Relaxed structures from a DFT study of Na on Zn's site at the inversion domain boundary of the type IDB* on (10-10) in ZnO (P63mc)

They can include metastable forms and reference structures, such as a clean host or a free molecule. Learned potentials proposed many of the starting structures, and made any amorphous part.

A guest at one site (NaO144Zn143, charge -1), relaxed in r2SCAN:
288
Lattice="9.7068 0 0 0 10.4233 0 0 0 33.7427" pbc="T T T"
Zn 0.002 10.419 0.847
Zn 3.234 10.419 0.847
O 3.257 3.239 0.856
O 6.471 3.215 0.865
O 9.686 3.239 0.856
Zn 3.245 5.206 0.872
Zn 6.471 5.192 0.882
Zn 9.698 5.206 0.872
O 3.239 8.431 0.852
O 6.471 8.43 0.861
O 9.703 8.431 0.852
Zn 6.471 10.409 0.874
O 1.618 0.698 1.582
O 4.855 0.607 1.792
O 8.087 0.607 1.792
Zn 1.618 2.611 1.799
Zn 4.85 2.585 1.814
Zn 8.093 2.585 1.814
O 1.618 5.804 1.778
O 4.86 5.839 1.8
O 8.083 5.839 1.8
Zn 1.618 7.8 1.805
Zn 4.849 7.819 1.811
Zn 8.094 7.819 1.811
Na 1.618 0.006 3.658
O 1.618 3.239 3.673
O 4.868 3.239 3.665
O 8.074 3.239 3.665
Zn 1.618 5.235 3.676
Zn 4.861 5.206 3.675
Zn 8.082 5.206 3.675
O 1.618 8.23 3.673
O 4.856 8.429 3.675
O 8.087 8.429 3.675
Zn 4.845 10.419 3.685
Zn 8.098 10.419 3.685
O 6.471 0.606 4.613
Zn 3.241 2.602 4.608
Zn 6.471 2.571 4.595
Zn 9.702 2.602 4.608
O 3.254 5.797 4.626
O 6.471 5.834 4.62
O 9.689 5.797 4.626
Zn 0.002 7.789 4.604
Zn 3.234 7.789 4.604
Zn 6.471 7.81 4.604
O 3.391 0.69 4.715
O 9.552 0.69 4.715
O 0.001 3.23 6.509
O 3.235 3.23 6.509
O 6.471 3.208 6.482
Zn 3.237 5.2 6.496
Zn 6.471 5.187 6.482
Zn 9.705 5.2 6.496
O 3.243 8.426 6.49
O 6.471 8.433 6.484
O 9.7 8.426 6.49
Zn 3.252 10.417 6.49
Zn 6.471 10.42 6.477
Zn 9.691 10.417 6.49
O 1.618 0.567 7.427
Zn 1.618 2.593 7.38
Zn 4.852 2.588 7.38
Zn 8.091 2.588 7.38
O 1.618 5.812 7.411
O 4.862 5.801 7.413
O 8.081 5.801 7.413
Zn 1.618 7.84 7.38
Zn 4.858 7.83 7.387
Zn 8.085 7.83 7.387
O 4.873 0.569 7.453
O 8.07 0.569 7.453
Zn 1.618 0.616 9.374
Zn 4.86 0.623 9.393
Zn 8.082 0.623 9.393
O 1.618 2.646 9.371
O 4.855 2.656 9.372
O 8.088 2.656 9.372
Zn 1.618 5.84 9.363
Zn 4.855 5.831 9.366
Zn 8.088 5.831 9.366
O 1.618 7.87 9.368
O 4.855 7.861 9.372
O 8.087 7.861 9.372
O 0 0.026 10.308
O 3.236 0.026 10.308
O 6.471 0.022 10.325
Zn 0.002 3.258 10.259
Zn 3.234 3.258 10.259
Zn 6.471 3.259 10.265
O 0.002 5.24 10.292
O 3.234 5.24 10.292
O 6.471 5.24 10.298
Zn 3.237 8.471 10.263
Zn 6.471 8.468 10.268
Zn 9.706 8.471 10.263
Zn 0 5.882 12.148
Zn 3.236 5.882 12.148
Zn 0.001 0.674 12.159
Zn 3.235 0.674 12.159
Zn 6.471 0.674 12.171
O 0 2.648 12.157
O 3.236 2.648 12.157
O 6.471 2.648 12.162
Zn 6.471 5.882 12.153
O 0 7.856 12.157
O 3.236 7.856 12.157
O 6.471 7.855 12.163
O 1.618 0.041 13.096
O 4.85 0.041 13.1
O 8.092 0.041 13.1
Zn 1.618 3.276 13.072
Zn 4.852 3.276 13.074
Zn 8.091 3.276 13.074
O 1.618 5.254 13.088
O 4.852 5.254 13.09
O 8.091 5.254 13.09
Zn 1.618 8.487 13.072
Zn 4.852 8.487 13.074
Zn 8.09 8.487 13.074
Zn 1.618 5.886 14.946
Zn 4.853 5.886 14.947
Zn 8.09 5.886 14.947
Zn 1.618 0.675 14.952
Zn 4.852 0.675 14.955
Zn 8.09 0.675 14.955
O 1.618 2.652 14.954
O 4.853 2.652 14.955
O 8.09 2.652 14.955
O 1.618 7.863 14.953
O 4.853 7.863 14.955
O 8.09 7.863 14.955
O 0.001 0.046 15.892
O 3.235 0.046 15.892
O 6.471 0.046 15.891
Zn 0.001 3.281 15.877
Zn 3.235 3.281 15.877
Zn 6.471 3.281 15.877
O 0.001 5.258 15.887
O 3.235 5.258 15.887
O 6.471 5.258 15.887
Zn 0.001 8.491 15.877
Zn 3.235 8.491 15.877
Zn 6.471 8.492 15.877
Zn 0 5.885 17.749
Zn 3.236 5.885 17.749
Zn 6.471 5.885 17.749
Zn 0 0.674 17.752
Zn 3.236 0.674 17.752
Zn 6.471 0.674 17.752
O 0 2.652 17.751
O 3.236 2.652 17.751
O 6.471 2.652 17.751
O 0 7.863 17.75
O 3.236 7.863 17.75
O 6.471 7.863 17.75
O 1.618 0.044 18.686
O 4.854 0.044 18.685
O 8.089 0.044 18.685
Zn 1.618 3.279 18.678
Zn 4.854 3.279 18.678
Zn 8.089 3.279 18.678
O 1.618 5.256 18.684
O 4.854 5.256 18.684
O 8.089 5.256 18.684
Zn 1.618 8.49 18.677
Zn 4.854 8.49 18.677
Zn 8.089 8.49 18.677
O 1.618 2.646 20.546
O 4.854 2.646 20.546
O 8.089 2.646 20.546
O 1.618 7.857 20.545
O 4.854 7.857 20.546
O 8.089 7.857 20.546
Zn 1.618 0.668 20.554
Zn 4.854 0.667 20.554
Zn 8.089 0.667 20.554
Zn 1.618 5.879 20.553
Zn 4.854 5.879 20.553
Zn 8.089 5.879 20.553
O 0 0.037 21.479
O 3.236 0.037 21.479
O 6.471 0.037 21.48
Zn 0 3.275 21.473
Zn 3.236 3.275 21.473
Zn 6.471 3.275 21.473
O 0 5.249 21.48
O 3.236 5.249 21.48
O 6.471 5.249 21.48
Zn 0 8.486 21.472
Zn 3.236 8.486 21.472
Zn 6.471 8.486 21.472
O 0.001 2.629 23.338
O 3.235 2.629 23.338
O 6.471 2.629 23.338
O 0.001 7.839 23.336
O 3.235 7.839 23.336
O 6.471 7.839 23.336
Zn 0.001 0.648 23.362
Zn 3.235 0.648 23.362
Zn 6.471 0.648 23.362
Zn 0.001 5.859 23.364
Zn 3.235 5.859 23.364
Zn 6.471 5.858 23.364
O 1.618 0.04 24.265
O 4.853 0.039 24.262
O 8.09 0.039 24.262
Zn 1.618 3.223 24.257
Zn 4.853 3.223 24.255
Zn 8.09 3.223 24.255
O 1.618 5.253 24.268
O 4.853 5.253 24.267
O 8.09 5.253 24.267
Zn 1.618 8.434 24.254
Zn 4.853 8.434 24.252
Zn 8.09 8.434 24.252
O 1.618 3.176 26.217
O 4.852 3.175 26.216
O 8.091 3.175 26.216
Zn 1.618 5.203 26.244
Zn 4.852 5.203 26.243
Zn 8.091 5.203 26.243
O 1.618 8.387 26.214
O 4.852 8.386 26.212
O 8.091 8.386 26.212
Zn 1.618 10.415 26.24
Zn 4.851 10.415 26.236
Zn 8.092 10.415 26.236
O 0 0.593 27.138
O 3.236 0.593 27.138
O 6.471 0.594 27.127
Zn 0.001 2.573 27.139
Zn 3.235 2.573 27.139
Zn 6.471 2.573 27.134
O 0 5.805 27.145
O 3.236 5.805 27.145
O 6.471 5.803 27.141
Zn 0 7.785 27.135
Zn 3.236 7.785 27.135
Zn 6.471 7.783 27.129
O 0.001 3.197 29.004
O 3.235 3.197 29.004
O 6.471 3.196 28.999
Zn 0.001 5.17 29.028
Zn 3.235 5.17 29.028
Zn 6.471 5.169 29.023
O 0 8.408 29
O 3.236 8.408 29
O 6.471 8.405 28.994
Zn 0.001 10.383 29.022
Zn 3.235 10.383 29.022
Zn 6.471 10.379 29.005
O 1.618 0.596 29.926
O 4.86 0.595 29.915
O 8.083 0.595 29.915
Zn 4.854 2.573 29.948
Zn 8.088 2.573 29.948
O 1.618 5.807 29.938
O 4.855 5.804 29.934
O 8.088 5.804 29.934
Zn 1.618 7.786 29.947
Zn 4.855 7.782 29.941
Zn 8.088 7.782 29.941
Zn 1.618 2.573 29.955
O 1.618 3.209 31.808
O 4.856 3.209 31.799
O 8.087 3.209 31.799
Zn 1.618 5.185 31.826
Zn 4.854 5.183 31.82
Zn 8.089 5.183 31.82
O 1.618 8.425 31.797
O 4.861 8.414 31.794
O 8.082 8.414 31.794
Zn 1.618 10.407 31.82
Zn 4.868 10.391 31.797
Zn 8.074 10.391 31.797
O 3.258 0.607 32.686
O 6.471 0.606 32.73
O 9.684 0.607 32.686
O 3.239 5.825 32.728
O 6.471 5.813 32.74
O 9.704 5.825 32.728
Zn 3.237 7.804 32.745
Zn 9.706 7.804 32.745
Zn 3.238 2.578 32.759
Zn 6.471 2.585 32.754
Zn 9.705 2.578 32.759
Zn 6.471 7.791 32.754

A guest at one site (NaO144Zn143, charge -1), relaxed in r2SCAN:
288
Lattice="9.7068 0 0 0 10.4233 0 0 0 33.7427" pbc="T T T"
O 3.391 3.312 0.769
O 9.55 3.312 0.769
Zn 6.471 0.016 0.873
O 6.471 3.229 0.872
Zn 3.241 5.227 0.87
Zn 6.471 5.197 0.883
Zn 9.701 5.227 0.871
O 3.253 8.422 0.859
O 9.689 8.422 0.859
O 6.471 8.459 0.865
Zn 0.002 10.418 0.874
Zn 3.233 10.418 0.874
O 1.617 0.427 1.814
O 4.856 0.625 1.81
O 8.086 0.625 1.81
Na 1.617 2.628 1.828
Zn 4.845 2.614 1.8
Zn 8.097 2.614 1.8
O 1.617 5.857 1.813
O 4.867 5.858 1.82
O 8.074 5.858 1.82
Zn 4.86 7.825 1.81
Zn 8.081 7.825 1.81
Zn 1.617 7.853 1.809
Zn 4.849 0.009 3.674
Zn 8.093 0.009 3.674
O 4.854 3.22 3.694
O 8.087 3.219 3.694
Zn 1.618 5.223 3.685
Zn 4.85 5.199 3.67
Zn 8.092 5.199 3.67
O 1.617 8.417 3.707
O 4.859 8.452 3.685
O 8.083 8.452 3.685
Zn 1.618 10.414 3.68
O 1.617 3.309 3.906
O 3.239 0.616 4.633
O 6.471 0.615 4.625
O 9.702 0.615 4.633
Zn 0.002 2.6 4.633
Zn 3.233 2.6 4.633
Zn 6.471 2.591 4.604
O 3.256 5.847 4.628
O 6.471 5.823 4.619
O 9.685 5.847 4.628
Zn 3.245 7.811 4.605
Zn 6.471 7.796 4.595
Zn 9.697 7.811 4.605
O 3.258 3.214 6.54
O 6.471 3.213 6.495
O 9.684 3.214 6.54
Zn 3.238 5.187 6.474
Zn 6.471 5.193 6.479
Zn 9.704 5.187 6.474
O 3.238 8.433 6.496
O 6.471 8.421 6.484
O 9.704 8.433 6.496
Zn 3.237 10.412 6.491
Zn 6.471 10.401 6.482
Zn 9.705 10.412 6.491
O 1.618 0.585 7.415
O 4.86 0.572 7.423
O 8.082 0.572 7.423
Zn 1.618 2.617 7.386
Zn 4.869 2.601 7.409
Zn 8.073 2.601 7.409
O 1.618 5.792 7.402
O 4.856 5.793 7.41
O 8.086 5.793 7.41
Zn 1.618 7.816 7.377
Zn 4.854 7.817 7.384
Zn 8.088 7.817 7.384
Zn 1.618 0.616 9.368
Zn 4.855 0.604 9.376
Zn 8.087 0.604 9.376
O 1.618 2.642 9.376
O 4.859 2.633 9.39
O 8.083 2.633 9.389
Zn 1.618 5.82 9.356
Zn 4.854 5.823 9.363
Zn 8.088 5.823 9.363
O 1.618 7.85 9.363
O 4.854 7.854 9.367
O 8.088 7.854 9.367
O 0.003 0.014 10.296
O 3.233 0.014 10.296
O 6.471 0.01 10.303
Zn -0.001 3.248 10.265
Zn 3.236 3.248 10.265
Zn 6.471 3.249 10.281
O 0 5.229 10.289
O 3.235 5.229 10.289
O 6.471 5.23 10.294
Zn 0.002 8.457 10.26
Zn 3.233 8.457 10.26
Zn 6.471 8.454 10.266
Zn 0 5.872 12.147
Zn 3.235 5.872 12.147
Zn 0 0.661 12.151
Zn 3.235 0.661 12.151
Zn 6.471 0.661 12.157
O 0 2.635 12.158
O 3.235 2.635 12.158
O 6.471 2.634 12.169
Zn 6.471 5.872 12.152
O 0 7.846 12.153
O 3.235 7.846 12.153
O 6.471 7.846 12.157
O 1.618 0.031 13.088
O 4.851 0.031 13.089
O 8.091 0.031 13.089
Zn 1.618 3.266 13.074
Zn 4.85 3.266 13.078
Zn 8.092 3.266 13.078
O 1.618 5.244 13.085
O 4.852 5.244 13.086
O 8.09 5.244 13.086
Zn 1.618 8.477 13.071
Zn 4.852 8.476 13.072
Zn 8.09 8.476 13.072
Zn 1.618 0.665 14.947
Zn 4.853 0.665 14.949
Zn 8.089 0.665 14.949
Zn 1.618 5.877 14.945
Zn 4.853 5.877 14.946
Zn 8.089 5.877 14.946
O 1.618 7.854 14.949
O 1.618 2.642 14.952
O 4.852 2.642 14.955
O 8.09 2.642 14.955
O 4.853 7.854 14.95
O 8.089 7.854 14.95
O 0 0.037 15.885
O 3.235 0.037 15.885
O 6.471 0.037 15.884
Zn 0.001 3.272 15.877
Zn 3.235 3.272 15.877
Zn 6.471 3.272 15.877
O 0 5.25 15.883
O 3.235 5.25 15.883
O 6.471 5.25 15.882
Zn 0 8.483 15.875
Zn 3.235 8.483 15.875
Zn 6.471 8.483 15.875
Zn 0 0.666 17.749
Zn 3.235 0.666 17.749
Zn 6.471 0.666 17.749
O 0 2.644 17.747
O 3.235 2.644 17.747
O 6.471 2.644 17.747
Zn 0 5.878 17.748
Zn 3.235 5.878 17.748
Zn 6.471 5.878 17.747
O 0 7.856 17.746
O 3.235 7.856 17.746
O 6.471 7.856 17.746
O 1.618 0.037 18.681
O 4.853 0.037 18.681
O 8.089 0.037 18.68
Zn 1.618 3.272 18.676
Zn 4.853 3.272 18.676
Zn 8.089 3.272 18.676
O 1.618 5.25 18.68
O 4.853 5.25 18.679
O 8.089 5.25 18.679
Zn 1.618 8.483 18.677
Zn 4.853 8.483 18.677
Zn 8.089 8.483 18.677
O 1.618 2.639 20.541
O 4.853 2.639 20.541
O 8.089 2.639 20.541
O 1.618 7.851 20.542
O 4.853 7.851 20.542
O 8.089 7.851 20.542
Zn 1.618 0.661 20.552
Zn 4.853 0.661 20.552
Zn 8.089 0.661 20.552
Zn 1.618 5.873 20.551
Zn 4.853 5.873 20.551
Zn 8.089 5.873 20.551
O 0 0.032 21.476
O 3.235 0.032 21.476
O 6.471 0.032 21.476
Zn 0 3.27 21.47
Zn 3.235 3.27 21.47
Zn 6.471 3.269 21.47
O 0 5.244 21.476
O 3.235 5.244 21.476
O 6.471 5.244 21.475
Zn 0 8.481 21.472
Zn 3.235 8.481 21.472
Zn 6.471 8.481 21.472
O 0.001 2.624 23.33
O 3.234 2.624 23.33
O 6.471 2.624 23.331
O 0.001 7.836 23.334
O 3.235 7.836 23.334
O 6.471 7.836 23.334
Zn 0 0.643 23.362
Zn 3.235 0.643 23.362
Zn 6.471 0.643 23.363
Zn 0.001 5.856 23.362
Zn 3.235 5.856 23.362
Zn 6.471 5.856 23.362
Zn 4.852 3.221 24.247
Zn 8.09 3.221 24.247
O 1.618 0.036 24.263
O 4.853 0.036 24.261
O 8.089 0.036 24.261
Zn 1.618 3.221 24.251
O 1.618 5.25 24.263
O 4.853 5.25 24.261
O 8.089 5.25 24.261
Zn 1.618 8.43 24.256
Zn 4.853 8.43 24.255
Zn 8.089 8.43 24.255
O 1.618 3.175 26.207
O 4.85 3.174 26.203
O 8.092 3.174 26.203
Zn 1.618 5.202 26.243
Zn 4.853 5.201 26.241
Zn 8.09 5.201 26.241
O 1.618 8.386 26.215
O 4.852 8.385 26.213
O 8.09 8.385 26.213
Zn 1.618 10.413 26.242
Zn 4.851 10.412 26.24
Zn 8.091 10.412 26.24
O 0 0.594 27.138
O 3.235 0.594 27.138
O 6.471 0.593 27.132
Zn 0.001 2.574 27.131
Zn 3.235 2.574 27.131
Zn 6.471 2.572 27.118
O -0.001 5.806 27.139
O 3.236 5.806 27.139
O 6.471 5.806 27.135
Zn 0 7.785 27.14
Zn 3.235 7.785 27.14
Zn 6.471 7.785 27.135
O 0.001 3.205 28.989
O 3.234 3.205 28.988
O 6.471 3.207 28.971
Zn 3.237 5.179 29.029
Zn 6.471 5.179 29.025
Zn 9.705 5.179 29.029
O 0 8.415 29.001
O 3.235 8.415 29.001
O 6.471 8.414 28.996
Zn 0.001 10.389 29.026
Zn 3.234 10.389 29.026
Zn 6.471 10.387 29.018
O 1.618 0.607 29.93
O 4.855 0.603 29.925
O 8.087 0.603 29.925
Zn 1.618 2.587 29.942
Zn 4.86 2.583 29.925
Zn 8.082 2.583 29.925
O 1.618 5.817 29.932
O 4.856 5.819 29.934
O 8.086 5.819 29.934
Zn 4.855 7.796 29.95
Zn 1.618 7.794 29.953
Zn 8.087 7.796 29.95
Zn 1.617 0.007 31.825
O 1.617 3.217 31.789
O 4.873 3.223 31.761
O 8.068 3.223 31.761
Zn 1.618 5.193 31.826
Zn 4.851 5.193 31.826
Zn 8.091 5.193 31.826
O 4.861 8.443 31.798
O 8.081 8.443 31.798
O 1.618 8.451 31.797
Zn 4.857 10.422 31.817
Zn 8.084 10.422 31.817
O 3.242 0.624 32.733
O 6.471 0.633 32.738
O 9.699 0.624 32.733
Zn 3.252 2.613 32.743
Zn 9.69 2.613 32.743
O 6.471 5.834 32.745
O 0.001 5.854 32.718
O 3.234 5.855 32.718
Zn 3.237 7.822 32.741
Zn 9.705 7.822 32.741
Zn 6.471 2.621 32.756
Zn 6.471 7.811 32.755

A guest at one site (NaO144Zn143, charge -1), relaxed in r2SCAN:
288
Lattice="9.7068 0 0 0 10.4233 0 0 0 33.7427" pbc="T T T"
Na 0 0.02 0.855
Zn 3.228 0.008 0.882
Zn 6.48 0.007 0.882
O 0 3.251 0.871
O 3.25 3.251 0.862
O 6.457 3.251 0.863
Zn 0 5.247 0.873
Zn 3.243 5.218 0.872
Zn 6.464 5.218 0.872
O 0 8.243 0.87
O 3.238 8.442 0.873
O 6.469 8.442 0.873
O 4.854 0.621 1.812
Zn 1.623 2.618 1.811
Zn 4.854 2.588 1.798
Zn 8.084 2.618 1.811
O 1.636 5.813 1.825
O 8.072 5.813 1.825
O 4.854 5.85 1.818
Zn 1.616 7.809 1.808
Zn 4.854 7.83 1.808
Zn 8.091 7.808 1.808
O 1.774 0.703 1.914
O 7.933 0.703 1.914
Zn 1.635 0.002 3.683
Zn 4.854 0.009 3.671
Zn 8.073 0.002 3.683
O 1.617 3.242 3.709
O 4.854 3.222 3.681
O 8.09 3.242 3.709
Zn 1.62 5.211 3.686
Zn 4.854 5.199 3.672
Zn 8.088 5.211 3.686
O 1.625 8.435 3.693
O 4.854 8.444 3.687
O 8.082 8.435 3.693
O 0 0.603 4.636
Zn 0.001 2.576 4.594
Zn 3.234 2.576 4.594
Zn 6.474 2.576 4.594
O 0 5.837 4.628
O 3.244 5.829 4.628
O 6.463 5.829 4.628
Zn 0 7.813 4.593
Zn 3.24 7.805 4.602
Zn 6.467 7.805 4.602
O 3.256 0.609 4.664
O 6.452 0.609 4.664
O 0.001 3.206 6.491
O 3.239 3.208 6.49
O 6.469 3.208 6.49
Zn 0.001 5.185 6.48
Zn 3.238 5.185 6.483
Zn 6.47 5.185 6.483
O 0.001 8.42 6.491
O 3.238 8.415 6.496
O 6.47 8.415 6.496
Zn 0.001 10.401 6.49
Zn 3.242 10.396 6.507
Zn 6.466 10.396 6.507
O 1.617 0.573 7.423
O 4.854 0.571 7.441
O 8.091 0.573 7.423
Zn 1.62 2.599 7.38
Zn 4.854 2.596 7.385
Zn 8.088 2.599 7.38
O 1.618 5.784 7.411
O 4.854 5.782 7.417
O 8.09 5.784 7.411
Zn 1.617 7.81 7.381
Zn 4.854 7.808 7.389
Zn 8.091 7.81 7.381
Zn 1.618 0.616 9.375
Zn 4.854 0.619 9.389
Zn 8.09 0.616 9.375
O 1.619 2.646 9.365
O 4.854 2.648 9.371
O 8.089 2.646 9.365
Zn 1.618 5.824 9.365
Zn 4.854 5.822 9.371
Zn 8.09 5.824 9.365
O 1.618 7.854 9.365
O 4.854 7.852 9.371
O 8.09 7.854 9.365
O 0.001 0.018 10.298
O 3.233 0.018 10.302
O 6.475 0.018 10.302
Zn 0.001 3.25 10.261
Zn 3.235 3.251 10.264
Zn 6.473 3.251 10.264
O 0.001 5.231 10.292
O 3.234 5.232 10.294
O 6.474 5.232 10.294
Zn 0.001 8.461 10.261
Zn 3.235 8.461 10.262
Zn 6.473 8.461 10.262
Zn 0 5.875 12.15
Zn 0 0.664 12.155
Zn 3.235 0.664 12.158
Zn 6.473 0.664 12.158
O 0 2.639 12.152
O 3.236 2.638 12.155
O 6.472 2.638 12.155
Zn 3.236 5.876 12.152
Zn 6.472 5.876 12.152
O 0 7.85 12.152
O 3.236 7.85 12.154
O 6.472 7.85 12.154
O 1.617 0.034 13.09
O 4.854 0.034 13.089
O 8.091 0.034 13.09
Zn 1.617 3.268 13.073
Zn 4.854 3.268 13.073
Zn 8.09 3.268 13.073
O 1.618 5.246 13.086
O 4.854 5.246 13.086
O 8.09 5.246 13.086
Zn 1.618 8.479 13.072
Zn 4.854 8.479 13.072
Zn 8.09 8.479 13.072
Zn 1.618 0.667 14.95
Zn 4.854 0.667 14.95
Zn 8.09 0.667 14.95
O 1.618 2.644 14.949
O 4.854 2.644 14.95
O 8.09 2.644 14.949
Zn 1.618 5.878 14.947
Zn 4.854 5.878 14.947
Zn 8.09 5.878 14.947
O 1.618 7.855 14.949
O 4.854 7.856 14.949
O 8.089 7.855 14.949
O 0 0.038 15.884
O 3.236 0.039 15.883
O 6.472 0.039 15.883
Zn 0 3.273 15.877
Zn 3.236 3.273 15.877
Zn 6.472 3.273 15.877
O 0 5.251 15.883
O 3.236 5.251 15.882
O 6.472 5.251 15.882
Zn 0 8.484 15.876
Zn 3.236 8.484 15.876
Zn 6.472 8.484 15.876
Zn 0 0.667 17.749
Zn 3.236 0.666 17.749
Zn 6.471 0.666 17.749
O 0 2.644 17.746
O 3.236 2.644 17.746
O 6.472 2.644 17.746
Zn 0 5.878 17.749
Zn 3.236 5.878 17.749
Zn 6.471 5.878 17.749
O 0 7.855 17.745
O 3.236 7.856 17.745
O 6.472 7.856 17.745
O 1.618 0.037 18.678
O 4.854 0.037 18.678
O 8.089 0.037 18.678
Zn 1.618 3.272 18.678
Zn 4.854 3.272 18.678
Zn 8.089 3.272 18.678
O 1.618 5.249 18.679
O 4.854 5.249 18.679
O 8.089 5.249 18.679
Zn 1.618 8.483 18.676
Zn 4.854 8.483 18.677
Zn 8.089 8.483 18.676
O 1.617 2.639 20.542
O 4.854 2.639 20.542
O 8.09 2.639 20.542
O 1.617 7.85 20.54
O 4.854 7.85 20.54
O 8.09 7.85 20.54
Zn 1.617 0.661 20.55
Zn 4.854 0.66 20.551
Zn 8.09 0.661 20.55
Zn 1.618 5.872 20.553
Zn 4.854 5.871 20.553
Zn 8.09 5.872 20.553
O 0 0.03 21.473
O 3.235 0.03 21.47
O 6.472 0.03 21.47
Zn 0 3.268 21.475
Zn 3.235 3.267 21.473
Zn 6.472 3.267 21.473
O 0 5.242 21.476
O 3.235 5.241 21.474
O 6.472 5.241 21.474
Zn 0 8.479 21.472
Zn 3.235 8.479 21.47
Zn 6.472 8.479 21.47
O 0 2.623 23.335
O 3.234 2.623 23.334
O 6.473 2.623 23.334
O 0 7.833 23.332
O 3.233 7.831 23.33
O 6.474 7.831 23.33
Zn 0 0.642 23.361
Zn 3.233 0.642 23.357
Zn 6.474 0.642 23.357
Zn 0 5.853 23.364
Zn 3.234 5.851 23.362
Zn 6.473 5.851 23.362
O 4.853 0.03 24.244
Zn 4.853 8.424 24.246
O 1.618 0.034 24.257
O 8.089 0.034 24.257
Zn 1.617 3.217 24.26
Zn 4.853 3.217 24.255
Zn 8.09 3.217 24.26
O 1.617 5.247 24.264
O 4.853 5.247 24.26
O 8.09 5.247 24.264
Zn 1.618 8.428 24.254
Zn 8.089 8.428 24.254
O 1.617 3.177 26.216
O 4.853 3.177 26.211
O 8.09 3.177 26.216
Zn 1.617 5.204 26.244
Zn 4.853 5.202 26.24
Zn 8.09 5.204 26.244
O 1.618 8.388 26.211
O 4.853 8.385 26.203
O 8.089 8.388 26.211
Zn 1.617 10.417 26.237
Zn 4.853 10.414 26.22
Zn 8.09 10.417 26.237
O 0 0.599 27.127
O 3.242 0.598 27.116
O 6.465 0.598 27.116
Zn 0 2.578 27.147
Zn 3.236 2.577 27.14
Zn 6.471 2.577 27.14
O 0 5.811 27.14
O 3.237 5.807 27.136
O 6.47 5.807 27.136
Zn 0 7.791 27.138
Zn 3.238 7.786 27.132
Zn 6.469 7.786 27.132
O 0 3.209 29.007
O 3.238 3.209 28.998
O 6.469 3.209 28.998
Zn 0 5.182 29.031
Zn 3.236 5.181 29.025
Zn 6.471 5.181 29.025
O 0 8.426 28.995
O 3.243 8.414 28.991
O 6.464 8.414 28.991
Zn 0 10.405 29.025
Zn 3.25 10.389 29.001
Zn 6.456 10.388 29.001
O 1.64 0.61 29.884
O 4.853 0.609 29.927
O 8.066 0.61 29.884
O 1.621 5.828 29.926
O 4.853 5.816 29.938
O 8.086 5.828 29.926
Zn 1.619 7.807 29.941
Zn 8.088 7.807 29.941
Zn 1.62 2.581 29.956
Zn 4.853 2.588 29.951
Zn 8.087 2.581 29.956
Zn 4.853 7.794 29.951
Zn 1.616 0.002 31.789
Zn 8.091 0.002 31.788
O 1.639 3.246 31.796
O 4.854 3.222 31.805
O 8.068 3.246 31.796
Zn 1.627 5.212 31.814
Zn 4.854 5.198 31.824
Zn 8.08 5.212 31.814
O 1.622 8.438 31.792
O 4.854 8.437 31.801
O 8.085 8.438 31.792
Zn 4.854 10.416 31.815
O 0 0.706 32.522
O 3.238 0.616 32.733
O 6.47 0.616 32.733
Zn 0 2.62 32.741
O 0 5.813 32.719
O 3.242 5.848 32.741
O 6.465 5.848 32.741
Zn 0 7.809 32.746
Zn 3.232 2.595 32.756
Zn 6.475 2.595 32.756
Zn 3.231 7.828 32.752
Zn 6.476 7.828 32.752
